Relaxed structures from a DFT study of Fe on Mg's site in MgO (Fm-3m)

They can include metastable forms and reference structures, such as a clean host or a free molecule. Learned potentials proposed many of the starting structures, and made any amorphous part.

A periodic cell (FeMg79O80, charge +1, net moment 5 μB), relaxed in HSE06:
160
Lattice="4.2019 8.4039 -8.4039 8.4039 8.4039 4.2019 8.4039 -8.4039 4.2019" pbc="T T T"
Mg 4.201 6.283 -6.283
O 6.296 6.309 -6.309
Mg 6.322 8.404 -6.284
O 8.408 2.094 -4.202
Mg 10.485 2.121 -4.202
O 2.1 4.202 -4.202
Mg 4.201 4.199 -4.199
O 6.301 4.203 -4.203
Mg 8.4 4.205 -4.202
O 10.512 4.197 -4.202
O 4.201 6.311 -4.207
Mg 6.304 6.301 -4.199
O 8.402 6.304 -4.205
Mg 10.504 6.307 -4.203
O 6.294 8.404 -4.208
Mg 8.406 8.404 -4.201
O 10.502 8.404 -4.205
O 8.402 10.505 -4.205
Mg 10.504 10.502 -4.203
O 10.512 12.611 -4.202
O 12.605 0 -2.156
Mg 6.302 0 -2.101
O 8.41 0 -2.109
Mg 10.485 0 -2.081
O 2.094 2.096 -2.095
Mg 4.204 2.104 -2.103
O 6.302 2.1 -2.101
Mg 8.4 2.104 -2.099
O 10.511 2.096 -2.107
Mg 12.605 2.121 -2.082
O 14.7 2.096 -2.107
O 4.2 4.202 -2.1
Mg 6.302 4.202 -2.101
O 8.405 4.202 -2.102
Mg 10.502 4.206 -2.099
O 12.605 4.197 -2.108
Mg 14.708 4.206 -2.099
O 6.302 6.304 -2.101
Mg 8.403 6.302 -2.104
O 10.503 6.303 -2.101
Mg 12.604 6.307 -2.1
O 14.706 6.303 -2.1
Mg 6.302 8.404 -2.101
O 8.401 8.404 -2.105
Mg 10.505 8.404 -2.105
O 12.603 8.404 -2.099
Mg 14.702 8.404 -2.102
O 16.813 8.404 -2.092
Mg 8.403 10.506 -2.104
O 10.503 10.505 -2.101
Mg 12.604 10.502 -2.1
O 14.706 10.505 -2.1
Mg 10.502 12.602 -2.099
O 12.605 12.611 -2.108
Mg 14.708 12.602 -2.099
Mg 6.306 -2.102 0
O 8.406 -2.1 -0.001
Mg 10.502 -2.103 0.004
Fe 0 0 0
O 2.046 0 0
Mg 4.227 0 0
O 6.306 0 -0.002
Mg 8.402 0 0.003
O 10.513 0 -0.005
Mg 12.605 0 0.025
Mg 2.12 2.121 0
O 4.196 2.094 0
Mg 6.306 2.102 0
O 8.406 2.101 -0.001
Mg 10.502 2.103 0.004
O 12.605 2.094 -0.005
Mg 14.708 2.104 0.003
Mg 4.204 4.205 0
O 6.304 4.203 0.001
Mg 8.403 4.199 -0.003
O 10.504 4.202 0
Mg 12.605 4.205 0.003
O 14.705 4.202 -0.001
Mg 16.804 4.199 0
Mg 6.3 6.301 -0.003
O 8.403 6.311 0.005
Mg 10.506 6.301 -0.004
O 12.602 6.304 0.001
Mg 14.703 6.302 0
O 16.812 6.311 0
Mg 18.889 6.283 0
Mg 8.403 8.404 -0.025
O 10.495 8.404 0.006
Mg 12.606 8.404 -0.003
O 14.702 8.404 0.002
Mg 16.782 8.404 0
O 18.963 8.404 0
Mg 10.506 10.507 -0.004
O 12.602 10.505 0.001
Mg 14.703 10.506 0
O 4.201 -4.202 2.101
Mg 6.301 -4.198 2.099
O 8.404 -4.207 2.109
Mg 10.507 -4.198 2.099
Mg 4.205 -2.103 2.103
O 6.303 -2.101 2.1
Mg 8.404 -2.097 2.1
O 10.505 -2.101 2.101
Mg 12.605 -2.102 2.105
O 4.196 0 2.092
Mg 6.306 0 2.102
O 8.406 0 2.099
Mg 10.503 0 2.105
O 12.607 0 2.105
Mg 4.205 2.103 2.103
O 6.303 2.102 2.1
Mg 8.404 2.098 2.1
O 10.505 2.102 2.101
Mg 12.605 2.102 2.104
O 14.706 2.1 2.101
O 4.201 4.202 2.101
Mg 6.301 4.199 2.099
O 8.404 4.208 2.109
Mg 10.507 4.199 2.099
O 12.604 4.203 2.102
Mg 14.706 4.202 2.101
O 16.808 4.203 2.1
O 6.309 6.309 2.107
Mg 8.403 6.283 2.081
O 10.498 6.309 2.107
Mg 12.608 6.301 2.099
O 14.706 6.304 2.101
Mg 16.804 6.301 2.103
O 18.914 6.309 2.095
Mg 10.524 8.404 2.081
O 12.599 8.404 2.109
O 8.403 8.404 2.156
O 8.403 -6.357 4.202
Mg 8.403 -4.175 4.202
O 10.497 -4.207 4.203
O 8.403 -2.098 4.202
Mg 10.505 -2.097 4.203
O 12.606 -2.1 4.205
Mg 8.403 0 4.202
O 10.506 0 4.205
Mg 12.602 0 4.201
O 14.714 0 4.208
O 8.403 2.099 4.202
Mg 10.505 2.098 4.203
O 12.606 2.101 4.205
Mg 14.704 2.104 4.199
O 16.807 2.094 4.207
Mg 8.403 4.176 4.202
O 10.497 4.208 4.203
Mg 12.608 4.199 4.202
O 14.708 4.202 4.203
Mg 16.807 4.205 4.199
Mg 10.524 6.283 4.202
O 12.6 6.311 4.202
O 8.403 6.358 4.202
Mg 12.602 -2.103 6.301
Mg 14.687 0 6.284
Mg 12.602 2.103 6.301
O 14.712 2.096 6.309
Mg 16.807 2.121 6.283

A periodic cell (FeMg79O80, net moment 4 μB), relaxed in HSE06:
160
Lattice="4.2019 8.4039 -8.4039 8.4039 8.4039 4.2019 8.4039 -8.4039 4.2019" pbc="T T T"
Mg 4.201 6.307 -6.29
O 6.301 6.306 -6.304
Mg 6.3 8.404 -6.305
O 8.41 8.404 -6.297
O 8.396 2.105 -4.203
Mg 10.492 2.098 -4.202
O 2.1 4.202 -4.202
Mg 4.201 4.203 -4.2
O 6.301 4.204 -4.203
Mg 8.401 4.202 -4.203
O 10.506 4.198 -4.202
O 4.2 6.3 -4.195
Mg 6.302 6.305 -4.2
O 8.404 6.302 -4.202
Mg 10.504 6.302 -4.202
O 6.307 8.404 -4.196
Mg 8.404 8.404 -4.202
O 10.506 8.404 -4.201
O 8.404 10.507 -4.202
Mg 10.504 10.506 -4.202
O 10.506 12.61 -4.202
Mg 6.302 0 -2.101
O 8.397 0 -2.097
Mg 10.506 0 -2.103
O 2.099 2.099 -2.1
Mg 4.203 2.1 -2.101
O 6.302 2.102 -2.101
Mg 8.401 2.1 -2.101
O 10.505 2.099 -2.102
Mg 12.605 2.098 -2.088
O 14.705 2.099 -2.102
O 4.201 4.201 -2.099
Mg 6.302 4.202 -2.101
O 8.404 4.201 -2.102
Mg 10.504 4.2 -2.101
O 12.605 4.198 -2.102
Mg 14.706 4.2 -2.101
O 6.302 6.302 -2.101
Mg 8.404 6.301 -2.103
O 10.506 6.301 -2.103
Mg 12.605 6.302 -2.101
O 14.704 6.301 -2.102
Mg 6.302 8.404 -2.101
O 8.405 8.404 -2.104
Mg 10.507 8.404 -2.103
O 12.606 8.404 -2.103
Mg 14.704 8.404 -2.104
Mg 8.404 10.508 -2.103
O 10.506 10.507 -2.103
Mg 12.605 10.506 -2.101
O 14.704 10.507 -2.102
Mg 10.504 12.608 -2.101
O 12.605 12.61 -2.102
Mg 14.706 12.608 -2.101
O 12.605 0 -2.043
Mg 6.305 -2.103 0.001
O 8.403 -2.102 0.001
Mg 10.503 -2.099 0.002
Fe -0.001 0 0
O 2.158 0.001 0
Mg 4.217 0 0.001
O 6.305 0 0.002
Mg 8.403 0 0.001
O 10.499 0 0.007
Mg 12.604 0 0.016
Mg 2.113 2.098 0
O 4.209 2.105 0.001
Mg 6.305 2.104 0.001
O 8.403 2.103 0.001
Mg 10.503 2.1 0.002
O 12.604 2.105 0.007
Mg 14.706 2.1 0.002
Mg 4.203 4.202 0.001
O 6.304 4.204 0.001
Mg 8.404 4.203 -0.002
O 10.504 4.202 0
Mg 12.604 4.202 0.002
O 14.705 4.201 -0.001
Mg 16.805 4.203 -0.001
Mg 6.302 6.305 -0.002
O 8.404 6.3 -0.007
Mg 10.505 6.305 -0.002
O 12.605 6.302 -0.001
Mg 14.704 6.301 -0.001
O 16.8 6.3 -0.001
Mg 18.895 6.307 0
Mg 8.404 8.404 -0.016
O 10.51 8.404 -0.007
Mg 12.605 8.404 -0.001
O 14.703 8.404 -0.002
Mg 16.791 8.404 -0.001
O 18.851 8.404 0
Mg 10.505 10.504 -0.002
O 12.605 10.507 -0.001
Mg 14.704 10.508 -0.001
O 8.404 8.404 2.044
O 4.201 -4.201 2.101
Mg 6.303 -4.203 2.101
O 8.404 -4.206 2.102
Mg 10.504 -4.203 2.101
Mg 4.204 -2.099 2.102
O 6.304 -2.102 2.102
Mg 8.403 -2.101 2.101
O 10.503 -2.102 2.103
Mg 12.604 -2.103 2.103
Mg 6.304 0 2.104
O 8.402 0 2.103
Mg 10.501 0 2.103
O 12.603 0 2.104
Mg 4.204 2.1 2.102
O 6.304 2.103 2.102
Mg 8.403 2.102 2.101
O 10.503 2.103 2.103
Mg 12.604 2.104 2.103
O 14.706 2.102 2.101
O 4.201 4.202 2.101
Mg 6.303 4.204 2.101
O 8.404 4.207 2.102
Mg 10.504 4.204 2.101
O 12.605 4.204 2.103
Mg 14.706 4.202 2.101
O 16.808 4.204 2.099
O 6.304 6.306 2.102
Mg 8.404 6.307 2.088
O 10.503 6.306 2.102
Mg 12.607 6.305 2.101
O 14.706 6.302 2.101
Mg 16.805 6.305 2.101
O 18.909 6.306 2.1
Mg 10.502 8.404 2.103
O 12.611 8.404 2.097
O 8.403 -6.307 4.202
Mg 8.403 -4.198 4.202
O 10.503 -4.206 4.202
O 8.403 -2.102 4.202
Mg 10.504 -2.101 4.202
O 12.604 -2.102 4.202
Mg 8.403 0 4.202
O 10.502 0 4.201
Mg 12.604 0 4.202
O 14.702 0 4.196
O 8.403 2.103 4.202
Mg 10.504 2.102 4.202
O 12.604 2.103 4.202
Mg 14.706 2.1 4.2
O 16.808 2.105 4.195
Mg 8.403 4.198 4.202
O 10.503 4.207 4.202
Mg 12.607 4.203 4.203
O 14.708 4.201 4.203
Mg 16.808 4.202 4.2
O 8.403 6.308 4.202
Mg 10.517 6.307 4.202
O 12.612 6.3 4.203
Mg 12.603 -2.099 6.302
O 12.599 0 6.297
Mg 14.708 0 6.305
Mg 12.603 2.1 6.302
O 14.707 2.099 6.304
Mg 16.807 2.098 6.29

A periodic cell (FeMg79O80, charge -1, net moment 3 μB), relaxed in HSE06:
160
Lattice="4.2019 8.4039 -8.4039 8.4039 8.4039 4.2019 8.4039 -8.4039 4.2019" pbc="T T T"
Mg 4.205 6.325 -6.325
O 6.303 6.302 -6.302
Mg 6.274 8.404 -6.33
O 8.416 8.404 -6.291
O 8.39 2.112 -4.203
Mg 10.531 2.074 -4.202
O 2.1 4.202 -4.202
Mg 4.199 4.204 -4.203
O 6.301 4.204 -4.202
Mg 8.405 4.199 -4.204
O 10.493 4.216 -4.202
O 4.2 6.292 -4.188
Mg 6.297 6.307 -4.205
O 8.401 6.303 -4.202
Mg 10.499 6.304 -4.203
O 6.311 8.404 -4.189
Mg 8.397 8.404 -4.206
O 10.506 8.404 -4.199
O 8.401 10.505 -4.202
Mg 10.499 10.504 -4.203
O 10.493 12.592 -4.202
O 12.603 14.582 -4.2
Mg 6.302 0 -2.101
O 8.389 0.001 -2.091
Mg 10.526 0.004 -2.124
O 2.1 2.101 -2.1
Mg 4.197 2.097 -2.095
O 6.302 2.103 -2.101
Mg 8.406 2.098 -2.107
O 10.503 2.103 -2.1
Mg 12.605 2.074 -2.128
O 14.707 2.102 -2.099
O 4.201 4.2 -2.1
Mg 6.302 4.202 -2.101
O 8.403 4.2 -2.102
Mg 10.509 4.199 -2.105
O 12.605 4.216 -2.09
Mg 14.702 4.199 -2.105
O 6.302 6.301 -2.101
Mg 8.403 6.298 -2.103
O 10.504 6.305 -2.103
Mg 12.604 6.304 -2.096
O 14.704 6.305 -2.101
Mg 16.81 6.307 -2.097
Mg 6.302 8.404 -2.101
O 8.406 8.404 -2.105
Mg 10.506 8.404 -2.101
O 12.608 8.404 -2.103
Mg 14.706 8.404 -2.103
Mg 8.403 10.51 -2.103
O 10.504 10.503 -2.103
Mg 12.604 10.504 -2.096
O 14.704 10.503 -2.101
Mg 16.811 10.502 -2.096
Mg 10.509 12.61 -2.105
O 12.605 12.592 -2.089
Mg 14.703 12.609 -2.105
O 12.603 -0.001 -1.977
Mg 6.304 -2.105 0
O 8.404 -2.1 -0.003
Mg 10.509 -2.097 -0.004
Fe -0.001 0 0
O 2.224 0.002 -0.001
Mg 4.223 0 0.002
O 6.307 0 0.003
Mg 8.406 0 -0.005
O 10.492 0.001 0.013
Mg 12.604 0 0.022
Mg 2.078 2.079 0.005
O 4.215 2.112 0.002
Mg 6.305 2.106 0
O 8.403 2.101 -0.002
Mg 10.509 2.099 -0.003
O 12.604 2.112 0.013
Mg 14.7 2.097 -0.004
Mg 4.2 4.2 0.002
O 6.303 4.204 0
Mg 8.405 4.205 0.002
O 10.504 4.202 0
Mg 12.603 4.199 -0.002
O 14.705 4.2 0
Mg 16.808 4.204 -0.002
Mg 6.308 6.307 0.004
O 8.404 6.293 -0.013
Mg 10.499 6.306 0.003
O 12.605 6.303 0.003
Mg 14.704 6.298 0
O 16.793 6.292 -0.001
Mg 18.93 6.325 -0.004
Mg 8.405 8.404 -0.021
O 10.517 8.404 -0.013
Mg 12.602 8.404 0.006
O 14.702 8.404 -0.003
Mg 16.785 8.404 -0.001
O 18.784 8.403 0.001
Mg 10.499 10.502 0.004
O 12.605 10.505 0.003
Mg 14.704 10.51 0.001
O 8.405 8.406 1.977
O 4.201 -4.202 2.101
Mg 6.306 -4.204 2.106
O 8.403 -4.188 2.09
Mg 10.5 -4.205 2.106
Mg 4.198 -2.097 2.096
O 6.304 -2.099 2.101
Mg 8.404 -2.1 2.096
O 10.504 -2.099 2.103
Mg 12.605 -2.106 2.104
Mg 6.302 0 2.104
O 8.4 0 2.103
Mg 10.502 0 2.102
O 12.602 0 2.106
Mg 4.198 2.098 2.097
O 6.304 2.099 2.101
Mg 8.404 2.101 2.096
O 10.504 2.1 2.103
Mg 12.605 2.106 2.103
O 14.706 2.103 2.101
O 4.201 4.202 2.101
Mg 6.307 4.205 2.105
O 8.404 4.189 2.09
Mg 10.5 4.205 2.106
O 12.605 4.204 2.102
Mg 14.706 4.202 2.101
O 16.807 4.205 2.1
O 6.302 6.302 2.1
Mg 8.404 6.33 2.128
O 10.505 6.301 2.101
Mg 12.602 6.306 2.107
O 14.706 6.301 2.101
Mg 16.811 6.307 2.095
O 18.909 6.304 2.1
Mg 10.482 8.4 2.124
O 12.619 8.404 2.092
O 8.405 -6.178 4.2
Mg 8.403 -4.179 4.202
O 10.515 -4.188 4.203
O 8.403 -2.094 4.202
Mg 10.509 -2.1 4.203
O 12.608 -2.1 4.202
Mg 8.403 0 4.202
O 10.503 0 4.199
Mg 12.611 0 4.206
O 14.697 0 4.189
O 8.403 2.094 4.202
Mg 10.509 2.101 4.203
O 12.608 2.101 4.202
Mg 14.711 2.097 4.205
O 16.808 2.112 4.188
Mg 8.403 4.18 4.202
O 10.515 4.189 4.202
Mg 12.603 4.205 4.204
O 14.707 4.2 4.202
Mg 16.809 4.2 4.203
Mg 10.477 6.33 4.202
O 12.619 6.292 4.203
O 12.592 0 6.291
Mg 14.734 0 6.33
O 14.705 2.102 6.302
Mg 16.803 2.079 6.325

A periodic cell (FeMg79O80, charge +1, net moment 5 μB), relaxed in DD-r2SCAN (33.3% exact exchange):
160
Lattice="4.1658 8.3316 -8.3316 8.3316 8.3316 4.1658 8.3316 -8.3316 4.1658" pbc="T T T"
O 6.241 6.254 -6.254
O 8.33 4.166 -6.248
Mg 4.165 6.228 -6.227
Mg 8.334 6.247 -6.246
Mg 6.268 8.332 -6.227
Mg 8.334 10.417 -6.246
Fe 12.496 0 -4.165
O 12.496 2.029 -4.165
O 8.335 2.076 -4.165
Mg 10.392 2.104 -4.165
Mg 4.165 4.163 -4.162
O 6.246 4.166 -4.166
Mg 8.327 4.169 -4.165
O 10.42 4.161 -4.165
Mg 12.496 4.189 -4.165
Mg 6.25 6.246 -4.161
O 8.329 6.249 -4.167
O 4.165 6.256 -4.17
Mg 10.413 6.252 -4.165
O 12.496 6.251 -4.165
O 6.24 8.332 -4.171
Mg 8.334 8.332 -4.163
O 10.412 8.332 -4.167
Mg 12.496 8.332 -4.165
O 8.329 10.414 -4.167
Mg 10.413 10.411 -4.165
O 12.496 10.413 -4.165
O 10.42 12.502 -4.165
Mg 12.496 12.474 -4.165
O 12.496 14.634 -4.165
Mg 6.247 0 -2.082
O 8.336 0 -2.09
Mg 10.393 0 -2.061
O 12.496 0 -2.136
O 2.076 2.077 -2.076
Mg 4.168 2.086 -2.084
O 6.247 2.082 -2.082
Mg 8.327 2.086 -2.08
O 10.419 2.077 -2.088
Mg 12.496 2.104 -2.061
O 14.573 2.077 -2.088
O 4.163 4.166 -2.081
Mg 6.247 4.166 -2.082
O 8.332 4.166 -2.083
Mg 10.411 4.17 -2.08
O 12.496 4.161 -2.089
Mg 14.581 4.17 -2.079
O 16.662 4.166 -2.082
O 6.247 6.25 -2.082
Mg 8.33 6.248 -2.085
O 10.412 6.249 -2.082
O 14.579 6.249 -2.081
Mg 16.658 6.247 -2.084
Mg 12.496 6.252 -2.082
O 8.329 8.332 -2.085
Mg 10.414 8.332 -2.086
O 12.494 8.332 -2.08
Mg 14.575 8.332 -2.083
O 16.667 8.332 -2.073
Mg 8.33 10.415 -2.085
O 10.412 10.415 -2.082
Mg 12.496 10.411 -2.082
O 14.579 10.415 -2.081
Mg 16.658 10.417 -2.084
Mg 10.411 12.493 -2.08
O 12.496 12.502 -2.089
Mg 14.581 12.493 -2.079
O 10.413 -4.166 0.001
Mg 6.251 -2.084 0.001
O 8.333 -2.083 0
Mg 10.411 -2.085 0.005
O 2.028 0 0.001
Mg 4.187 0 0.001
O 6.251 0 -0.001
Mg 8.329 0 0.005
O 10.422 0 -0.004
Mg 12.496 0 0.024
Mg 2.103 2.104 0.001
O 4.16 2.076 0.001
Mg 6.251 2.084 0.001
O 8.333 2.083 0
Mg 10.411 2.085 0.005
O 12.496 2.076 -0.004
Mg 14.581 2.085 0.005
Mg 4.168 4.169 0.001
O 6.249 4.166 0.002
Mg 8.33 4.163 -0.002
O 10.413 4.166 0.001
Mg 12.496 4.169 0.004
O 14.578 4.165 0
Mg 16.659 4.163 0.001
Mg 6.245 6.246 -0.002
Mg 10.415 6.247 -0.003
O 12.493 6.249 0.002
Mg 14.576 6.248 0.001
Mg 18.724 6.228 0.001
O 8.33 6.256 0.006
O 16.667 6.256 0.001
Mg 8.33 8.332 -0.021
O 10.405 8.332 0.006
Mg 12.498 8.332 -0.003
O 14.576 8.332 0.003
Mg 16.639 8.332 0.001
O 18.799 8.332 0.001
Mg 10.415 10.417 -0.003
O 12.493 10.414 0.002
Mg 14.576 10.415 0.001
Mg 6.246 -4.162 2.081
O 8.331 -4.171 2.091
Mg 10.416 -4.162 2.082
O 6.248 -2.083 2.083
Mg 8.331 -2.079 2.084
O 10.414 -2.083 2.084
Mg 12.496 -2.084 2.087
O 4.159 0 2.075
Mg 6.251 0 2.085
O 8.333 0 2.082
Mg 10.412 0 2.088
O 12.498 0 2.087
Mg 14.579 0 2.084
O 6.248 2.083 2.083
Mg 8.331 2.079 2.083
O 10.414 2.083 2.084
Mg 12.496 2.084 2.087
O 14.579 2.082 2.084
Mg 6.246 4.162 2.081
O 8.331 4.171 2.091
Mg 10.416 4.162 2.082
O 12.495 4.166 2.085
Mg 14.579 4.166 2.084
O 16.663 4.166 2.083
Mg 8.33 6.228 2.063
Mg 12.5 6.246 2.082
O 14.579 6.25 2.084
Mg 16.658 6.246 2.086
O 6.253 6.254 2.09
O 10.407 6.254 2.09
O 18.751 6.254 2.078
O 8.33 8.332 2.138
Mg 10.434 8.332 2.063
O 12.49 8.332 2.092
O 10.406 -4.171 4.167
Mg 10.414 -2.079 4.167
O 12.497 -2.082 4.169
O 10.415 0 4.169
Mg 12.493 0 4.165
O 14.587 0 4.173
Mg 10.414 2.079 4.167
O 12.497 2.083 4.169
Mg 14.577 2.086 4.163
O 16.662 2.076 4.172
O 10.406 4.171 4.167
Mg 12.499 4.163 4.167
O 14.58 4.166 4.168
Mg 16.662 4.169 4.164
Mg 10.434 6.228 4.167
O 12.491 6.256 4.167
Mg 14.558 0 6.229
Mg 16.662 2.104 6.229
O 14.585 2.077 6.256

A periodic cell (FeMg79O80, net moment 4 μB), relaxed in DD-r2SCAN (33.3% exact exchange):
160
Lattice="4.1658 8.3316 -8.3316 8.3316 8.3316 4.1658 8.3316 -8.3316 4.1658" pbc="T T T"
O 8.33 4.166 -6.248
Mg 8.333 6.25 -6.247
Mg 4.164 6.25 -6.234
O 6.246 6.251 -6.249
Mg 6.247 8.332 -6.248
O 8.337 8.332 -6.242
Mg 8.333 10.414 -6.247
Fe 12.496 0 -4.165
O 8.323 2.087 -4.166
Mg 10.4 2.081 -4.165
O 12.496 2.083 -4.165
Mg 4.164 4.166 -4.163
O 6.246 4.168 -4.165
Mg 8.328 4.166 -4.165
O 10.414 4.163 -4.165
Mg 12.496 4.169 -4.165
O 4.164 6.245 -4.158
O 8.331 6.247 -4.165
Mg 10.413 6.248 -4.165
O 12.496 6.247 -4.165
Mg 6.248 6.25 -4.163
O 6.252 8.332 -4.159
Mg 8.331 8.332 -4.164
O 10.415 8.332 -4.164
Mg 12.496 8.332 -4.165
O 8.331 10.416 -4.165
Mg 10.413 10.415 -4.165
O 12.496 10.416 -4.165
O 10.414 12.501 -4.165
Mg 12.496 12.494 -4.165
O 12.496 14.58 -4.165
Mg 6.247 0 -2.082
O 8.324 0 -2.078
Mg 10.414 0 -2.083
O 2.081 2.081 -2.081
Mg 4.166 2.082 -2.082
O 6.247 2.084 -2.082
Mg 8.328 2.082 -2.082
O 10.414 2.081 -2.083
Mg 12.496 2.081 -2.069
O 14.578 2.081 -2.083
O 4.164 4.164 -2.08
Mg 6.247 4.166 -2.082
O 8.331 4.164 -2.083
Mg 10.413 4.164 -2.082
O 12.496 4.163 -2.083
Mg 14.579 4.164 -2.082
O 16.662 4.166 -2.082
O 6.247 6.248 -2.082
Mg 8.331 6.247 -2.084
O 10.414 6.247 -2.084
Mg 12.496 6.248 -2.082
O 14.577 6.247 -2.083
Mg 16.66 6.25 -2.083
O 8.332 8.332 -2.084
Mg 10.416 8.332 -2.084
O 12.497 8.332 -2.084
Mg 14.577 8.332 -2.085
Mg 8.331 10.417 -2.084
O 10.414 10.416 -2.084
Mg 12.496 10.415 -2.082
O 14.577 10.416 -2.083
Mg 16.66 10.414 -2.083
Mg 10.413 12.499 -2.082
O 12.496 12.501 -2.083
Mg 14.579 12.499 -2.082
O 12.496 0 -2.025
O 10.413 -4.166 0.001
Mg 6.25 -2.085 0.002
O 8.33 -2.084 0.002
Mg 10.412 -2.082 0.003
O 2.139 0 0.001
Mg 4.18 0 0.002
O 6.25 0 0.003
Mg 8.33 0 0.002
O 10.408 0 0.008
Mg 12.495 0 0.016
Mg 2.095 2.081 0.001
O 4.172 2.087 0.002
Mg 6.25 2.085 0.002
O 8.33 2.085 0.002
Mg 10.412 2.082 0.003
O 12.495 2.087 0.008
Mg 14.579 2.082 0.003
Mg 4.167 4.166 0.002
O 6.249 4.168 0.002
Mg 8.331 4.166 -0.001
O 10.413 4.166 0.001
Mg 12.495 4.166 0.003
O 14.578 4.164 0
Mg 16.66 4.166 0
O 8.331 6.245 -0.006
Mg 10.414 6.25 -0.001
O 12.496 6.247 0
Mg 14.577 6.247 0
O 16.655 6.245 0
Mg 6.247 6.25 -0.001
Mg 18.732 6.251 0.001
Mg 8.331 8.332 -0.014
O 10.419 8.332 -0.005
Mg 12.497 8.332 0
O 14.576 8.332 -0.001
Mg 16.647 8.332 0
O 18.688 8.332 0.001
Mg 10.414 10.414 -0.001
O 12.496 10.416 0
Mg 14.577 10.417 0
O 8.331 8.332 2.027
Mg 6.248 -4.167 2.084
O 8.331 -4.169 2.085
Mg 10.413 -4.167 2.084
O 6.249 -2.084 2.085
Mg 8.33 -2.084 2.084
O 10.412 -2.084 2.086
Mg 12.495 -2.085 2.086
Mg 6.249 0 2.087
O 8.329 0 2.086
Mg 10.411 0 2.086
O 12.494 0 2.086
Mg 14.579 0 2.084
O 6.249 2.085 2.085
Mg 8.33 2.084 2.084
O 10.412 2.085 2.086
Mg 12.495 2.085 2.086
O 14.579 2.084 2.084
Mg 6.248 4.167 2.084
O 8.331 4.169 2.085
Mg 10.413 4.167 2.084
O 12.496 4.168 2.085
Mg 14.579 4.166 2.084
O 16.662 4.168 2.082
O 14.579 6.248 2.084
O 6.249 6.251 2.085
Mg 8.331 6.251 2.071
O 10.412 6.251 2.085
Mg 12.498 6.25 2.084
Mg 16.66 6.25 2.084
O 18.746 6.251 2.083
Mg 10.413 8.332 2.085
O 12.502 8.332 2.08
O 10.413 -4.169 4.167
Mg 10.413 -2.084 4.167
O 12.495 -2.084 4.167
O 10.411 0 4.166
Mg 12.495 0 4.166
O 14.575 0 4.161
Mg 10.413 2.084 4.167
O 12.495 2.085 4.167
Mg 14.579 2.082 4.165
O 16.663 2.087 4.16
O 10.413 4.169 4.167
Mg 12.498 4.166 4.167
O 14.58 4.164 4.167
Mg 16.663 4.166 4.165
O 12.503 6.245 4.168
Mg 10.426 6.251 4.167
O 12.49 0 6.244
Mg 16.662 2.081 6.236
Mg 14.58 0 6.25
O 14.58 2.081 6.251
